Relaxed structures from a DFT study of F on O's site in amorphous In-Ga-Zn oxide (In:Ga:Zn = 10:1:1)

They can include metastable forms and reference structures, such as a clean host or a free molecule. Learned potentials proposed many of the starting structures, and made any amorphous part.

A periodic cell (FGa6In60O104Zn6, charge +1), relaxed in r2SCAN:
177
Lattice="13.3438 0 0 0 13.3438 0 0 0 13.3438" pbc="T T T"
In 8.295 7.019 0.135
O 6.002 0.918 0.2
O 3.31 1.645 0.211
In 11.896 1.51 0.308
O 4.215 5.953 0.306
O 0.387 2.602 0.365
O 6.457 9.168 0.357
O 6.962 5.438 0.522
O 9.298 8.966 0.488
Ga 11.157 9.3 0.464
In 3.403 3.89 0.588
O 4.075 11.803 0.748
O 8.072 12.114 0.674
O 1.187 10.667 0.819
O 11.475 11.119 0.845
In 6.651 2.963 1.128
O 12.887 5.195 1.178
O 10.71 2.946 1.296
Ga 1.736 8.937 1.262
In 5.204 10.258 1.61
In 11.081 6.042 1.671
O 3.51 8.996 1.698
In 9.934 12.463 1.665
In 4.71 0.217 1.781
O 11.685 8.124 1.76
Zn 0.253 3.586 1.973
In 5.397 5.87 2.006
In 13.227 11.769 2.044
O 11.952 0.182 2.131
O 5.053 3.796 2.163
O 9.068 6.824 2.208
O 2.154 4.202 2.312
O 6.265 1.347 2.84
In 9.328 8.802 2.821
O 1.272 8.076 2.897
O 5.811 11.927 2.916
O 9.132 0.47 3.035
O 3.213 0.992 3.03
In 9.694 2.481 3.005
O 7.914 3.583 2.991
O 9.42 10.853 2.954
In 1.789 6.025 3.336
O 3.869 6.481 3.35
O 10.568 4.806 3.386
O 6.677 6.269 3.572
O 5.463 9.129 3.624
O 12.501 10.486 3.553
O 0.2 2.741 3.692
In 12.7 8.422 3.747
In 3.312 8.741 3.784
O 0.714 12.728 3.786
In 2.522 2.84 3.947
In 8.586 5.445 3.863
F 13.019 6.147 3.909
In 7.375 13.126 3.861
In 12.467 0.816 4.172
O 3.155 10.797 4.22
In 6.254 2.877 4.282
O 10.733 8.244 4.353
Zn 10.588 10.97 4.422
Ga 6.495 7.857 4.468
In 2.738 12.94 4.472
In 12.128 4.072 4.555
O 8.097 8.7 4.639
O 10.931 2.278 4.699
In 5.286 10.959 4.771
O 4.378 3.555 4.869
O 1.962 4.841 5.138
O 11.569 12.439 5.248
O 2.733 7.495 5.34
In 4.031 5.742 5.387
In 0.074 11.261 5.397
O 7.133 1.19 5.525
O 7.116 11.753 5.563
O 2.539 1.634 5.679
O 0.221 9.111 5.698
O 7.384 3.952 5.802
O 8.91 6.284 5.787
Ga 9.526 8.181 5.784
O 4.446 12.686 5.754
O 5.713 7.12 5.97
O 9.868 10.262 6.14
O 12.992 1.286 6.215
O 1.704 12.27 6.303
O 12.34 4.68 6.466
O 4.68 9.918 6.522
Zn 0.864 5.234 6.749
In 8.264 2.284 6.938
In 3.884 2.839 6.873
In 6.967 5.649 6.951
In 1.895 8.294 6.978
In 5.995 13.284 7.038
In 11.319 1.996 7.072
In 1.319 0.824 7.223
O 4.641 4.83 7.199
In 8.039 10.637 7.168
In 3.358 11.348 7.227
In 10.734 12.08 7.219
O 9.774 0.589 7.251
In 10.485 5.569 7.321
O 10.537 7.718 7.271
In 12.255 8.779 7.398
O 12.523 10.983 7.43
O 9.984 3.487 7.481
O 0.291 7.113 7.611
O 5.533 1.895 7.669
In 5.415 8.497 7.81
O 7.558 8.758 7.864
O 1.977 10.034 8.224
O 3.449 7.694 8.272
O 2.605 2 8.409
O 7.02 12.011 8.397
O 1.893 5.026 8.454
O 8.555 5.639 8.472
O 4.373 12.588 8.533
O 6.093 6.653 8.684
O 9.642 11.047 8.75
O 7.83 2.576 8.943
In 4.046 5.831 9.021
O 1.197 12.96 9.032
O 12.172 1.839 9.065
O 11.57 5.521 9.141
In 0.308 11.003 9.288
In 0.278 6.092 9.511
In 7.895 7.419 9.547
O 12.467 9.133 9.499
In 5.796 2.736 9.591
Ga 8.359 4.189 9.63
O 4.904 9.637 9.607
In 3.109 0.296 9.871
In 2.127 3.43 9.975
In 11.569 3.573 9.98
O 4.107 3.988 9.986
In 2.921 9.077 9.986
Zn 8.555 12.064 9.969
In 5.652 11.698 10.139
In 10.555 9.704 10.213
O 12.102 12.14 10.238
In 13.191 0.619 10.405
O 0.24 4.114 10.456
O 6.788 4.358 10.541
O 1.67 7.404 10.509
O 9.684 7.855 10.457
O 4.822 1.265 10.658
O 9.741 4.387 10.791
O 7.319 13.075 10.942
O 1.712 1.55 10.976
Zn 10.731 6.319 10.973
O 4.474 6.741 11.001
O 1.345 10.261 11.04
O 6.918 10.257 11.123
O 3.749 12.079 11.141
O 12.604 6.46 11.513
O 9.634 11.086 11.524
O 7.168 7.206 11.632
In 0.139 8.465 11.581
In 5.596 8.693 11.653
In 5.784 5.38 12.026
O 11.64 3.057 12.059
O 3.589 9.087 12.118
O 11.786 9.505 12.113
In 11.473 11.969 12.212
In 2.803 6.795 12.333
Ga 4.769 1.659 12.401
O 2.113 4.719 12.409
O 13.156 0.106 12.525
In 13.336 4.57 12.55
In 2.771 11.017 12.623
In 7.989 0.432 12.746
O 5.191 3.439 12.755
In 8.037 10.428 12.848
Zn 1.538 1.306 12.913
In 9.785 3.745 12.856
O 10.261 0.215 13.07
O 10.051 5.836 13.116
O 8.196 2.489 13.172
O 1.227 7.812 13.292

A periodic cell (FGa6In60O104Zn6, charge +1), relaxed in HSE06:
177
Lattice="13.3438 0 0 0 13.3438 0 0 0 13.3438" pbc="T T T"
In 8.314 7.023 0.118
O 5.982 0.937 0.214
O 3.294 1.696 0.202
In 11.886 1.513 0.313
O 4.226 5.973 0.32
O 0.361 2.6 0.375
O 6.443 9.217 0.354
O 6.962 5.488 0.514
O 9.29 8.966 0.466
Ga 11.149 9.31 0.452
In 3.414 3.917 0.599
O 8.084 12.123 0.657
O 1.21 10.686 0.833
O 11.484 11.127 0.818
O 4.082 11.809 0.751
In 6.639 2.946 1.142
O 12.869 5.189 1.173
O 10.673 2.914 1.295
Ga 1.748 8.952 1.272
In 5.2 10.273 1.622
In 11.088 6.052 1.661
O 3.516 9.017 1.72
In 9.932 12.46 1.66
In 4.716 0.211 1.793
O 11.673 8.135 1.755
Zn 0.273 3.595 1.975
In 5.404 5.877 2.009
In 13.225 11.767 2.049
O 11.953 0.168 2.135
O 5.071 3.814 2.156
O 9.088 6.834 2.193
O 2.169 4.202 2.333
In 9.352 8.794 2.811
O 6.258 1.357 2.862
O 1.288 8.07 2.898
O 9.472 10.83 2.923
O 5.81 11.934 2.93
O 9.104 0.445 3.031
O 3.224 0.974 3.036
In 9.678 2.446 3.001
O 7.923 3.576 3.02
In 1.809 6.025 3.349
O 10.578 4.823 3.37
O 3.881 6.479 3.367
O 6.703 6.285 3.544
O 5.471 9.137 3.643
O 12.538 10.477 3.551
O 0.196 2.751 3.701
In 12.719 8.42 3.742
In 8.604 5.457 3.828
In 3.326 8.744 3.792
O 0.714 12.728 3.792
In 2.529 2.829 3.943
F 13.04 6.154 3.89
In 7.356 13.139 3.886
In 12.475 0.809 4.179
O 3.177 10.797 4.226
In 6.258 2.883 4.299
O 10.755 8.283 4.347
Zn 10.6 10.945 4.424
In 12.097 4.048 4.549
Ga 6.505 7.853 4.461
In 2.741 12.923 4.468
O 8.12 8.675 4.618
O 10.934 2.252 4.66
In 5.288 10.959 4.786
O 4.377 3.542 4.864
O 1.978 4.865 5.142
O 11.585 12.418 5.253
In 4.026 5.746 5.398
O 2.768 7.526 5.36
In 0.074 11.248 5.401
O 7.129 1.19 5.55
O 7.108 11.754 5.569
O 2.534 1.629 5.665
O 0.22 9.104 5.705
O 7.34 3.94 5.839
O 8.918 6.265 5.765
Ga 9.543 8.162 5.762
O 4.441 12.679 5.769
O 5.731 7.106 5.961
O 9.838 10.271 6.145
O 12.983 1.295 6.231
O 1.708 12.25 6.294
O 12.324 4.725 6.421
O 4.698 9.928 6.544
Zn 0.846 5.238 6.737
In 8.264 2.294 6.936
In 3.879 2.832 6.857
In 6.993 5.661 6.935
In 1.898 8.286 6.99
In 11.31 1.95 7.113
In 5.979 13.282 7.051
In 1.323 0.799 7.196
O 4.589 4.823 7.195
O 10.56 7.696 7.234
In 8.026 10.638 7.184
In 3.359 11.339 7.229
In 10.727 12.044 7.211
O 9.784 0.556 7.262
In 10.494 5.55 7.319
O 9.989 3.467 7.397
In 12.264 8.766 7.405
O 12.52 10.967 7.43
O 0.302 7.127 7.637
O 5.492 1.874 7.686
In 5.405 8.487 7.815
O 7.533 8.772 7.884
O 1.989 10.022 8.223
O 3.451 7.677 8.283
O 2.59 1.977 8.375
O 1.852 5.015 8.448
O 7.005 12.013 8.398
O 8.562 5.634 8.469
O 4.36 12.569 8.544
O 6.101 6.641 8.661
O 9.637 11.037 8.756
O 7.803 2.605 8.921
In 4.062 5.823 9.026
O 1.196 12.95 9.017
O 12.143 1.843 9.104
O 11.583 5.484 9.136
In 0.313 10.988 9.286
In 0.285 6.084 9.522
In 7.891 7.42 9.534
O 12.46 9.142 9.493
In 5.772 2.743 9.584
Ga 8.337 4.197 9.64
O 4.901 9.617 9.619
In 3.111 0.29 9.869
In 2.102 3.404 9.899
In 11.586 3.575 10.028
O 4.069 3.976 9.955
In 2.923 9.062 9.992
Zn 8.55 12.059 9.978
In 5.643 11.689 10.139
In 10.561 9.702 10.222
O 12.121 12.119 10.249
In 13.194 0.597 10.387
O 9.688 7.852 10.414
O 0.26 4.11 10.484
O 6.759 4.364 10.536
O 1.674 7.401 10.52
O 4.802 1.291 10.669
O 9.728 4.365 10.789
O 1.706 1.542 10.94
Zn 10.736 6.32 10.949
O 4.476 6.725 11.012
O 1.359 10.25 11.03
O 7.32 13.079 10.953
O 6.904 10.28 11.134
O 3.754 12.087 11.147
O 12.609 6.46 11.496
O 9.642 11.077 11.527
O 7.173 7.235 11.619
In 0.15 8.464 11.584
In 5.602 8.707 11.66
In 5.794 5.396 12.041
O 11.633 3.096 12.089
O 3.604 9.092 12.117
O 11.787 9.472 12.107
In 11.457 11.995 12.206
In 2.809 6.795 12.343
Ga 4.757 1.691 12.409
O 13.119 0.139 12.494
O 2.096 4.762 12.488
In 13.34 4.583 12.565
In 2.793 11.011 12.621
In 7.973 0.442 12.749
O 5.198 3.462 12.767
In 8.032 10.439 12.848
Zn 1.528 1.363 12.88
In 9.774 3.743 12.866
O 10.254 0.222 13.076
O 10.044 5.825 13.119
O 8.181 2.493 13.186
O 1.251 7.844 13.287
